Relaxed crystal structures

AgHgPS4 (Pc), relaxed in r2SCAN:
{"group": "Pc", "cell": {"a": 6.319, "b": 6.485, "c": 9.838, "beta": 129.14}, "sites": [["Ag", "2a", 0, 0.1384, 0], ["Hg", "2a", 0.245, 0.3156, 0.7443], ["P", "2a", 0.4892, 0.1839, 0.4958], ["S", "2a", 0.1291, 0.309, 0.2825], ["S", "2a", 0.4288, 0.1194, 0.0255], ["S", "2a", 0.6216, 0.3479, 0.7164], ["S", "2a", 0.7755, 0.2148, 0.4597]]}

Zn2P2S6 (C2/m), relaxed in r2SCAN:
{"group": "C2/m", "cell": {"a": 5.972, "b": 10.347, "c": 7.01, "beta": 106.36}, "sites": [["Zn", "4g", 0, 0.333, 0], ["P", "4i", 0.0545, 0, 0.1631], ["S", "4i", 0.7494, 0, 0.2376], ["S", "8j", 0.2438, 0.1648, 0.2375]]}

Zn4AlPS4 (I-4), relaxed in r2SCAN:
{"group": "I-4", "cell": {"a": 8.563, "c": 5.408}, "sites": [["Al", "2a", 0, 0, 0], ["Zn", "8g", 0.1943, 0.4029, 0.0091], ["P", "2c", 0, 0.5, 0.25], ["S", "8g", 0.194, 0.9048, 0.2438]]}

Zn4GaPS4 (I-4), relaxed in r2SCAN:
{"group": "I-4", "cell": {"a": 8.574, "c": 5.415}, "sites": [["Ga", "2a", 0, 0, 0], ["Zn", "8g", 0.1941, 0.4028, 0.0095], ["P", "2c", 0, 0.5, 0.25], ["S", "8g", 0.1958, 0.904, 0.2463]]}

Cd4AlPS4 (I-4), relaxed in r2SCAN:
{"group": "I-4", "cell": {"a": 9.162, "c": 5.789}, "sites": [["Al", "2a", 0, 0, 0], ["Cd", "8g", 0.1989, 0.4014, 0.0095], ["P", "2c", 0, 0.5, 0.25], ["S", "8g", 0.1832, 0.9136, 0.2267]]}

Mg4AlPS4 (I-4), relaxed in r2SCAN:
{"group": "I-4", "cell": {"a": 8.931, "c": 5.631}, "sites": [["Al", "2a", 0, 0, 0], ["Mg", "8g", 0.1982, 0.3986, 0.0056], ["P", "2c", 0, 0.5, 0.25], ["S", "8g", 0.1867, 0.9106, 0.2351]]}

Zn4AlPS4 (Imm2), relaxed in r2SCAN:
{"group": "Imm2", "cell": {"a": 3.827, "b": 19.088, "c": 5.403}, "sites": [["Al", "2a", 0, 0, 0], ["Zn", "4d", 0, 0.1994, 0.0156], ["Zn", "4d", 0, 0.4023, -0.0055], ["P", "2b", 0, 0.5, 0.7424], ["S", "4d", 0, 0.0997, 0.7569], ["S", "4d", 0, 0.2983, 0.7629]]}
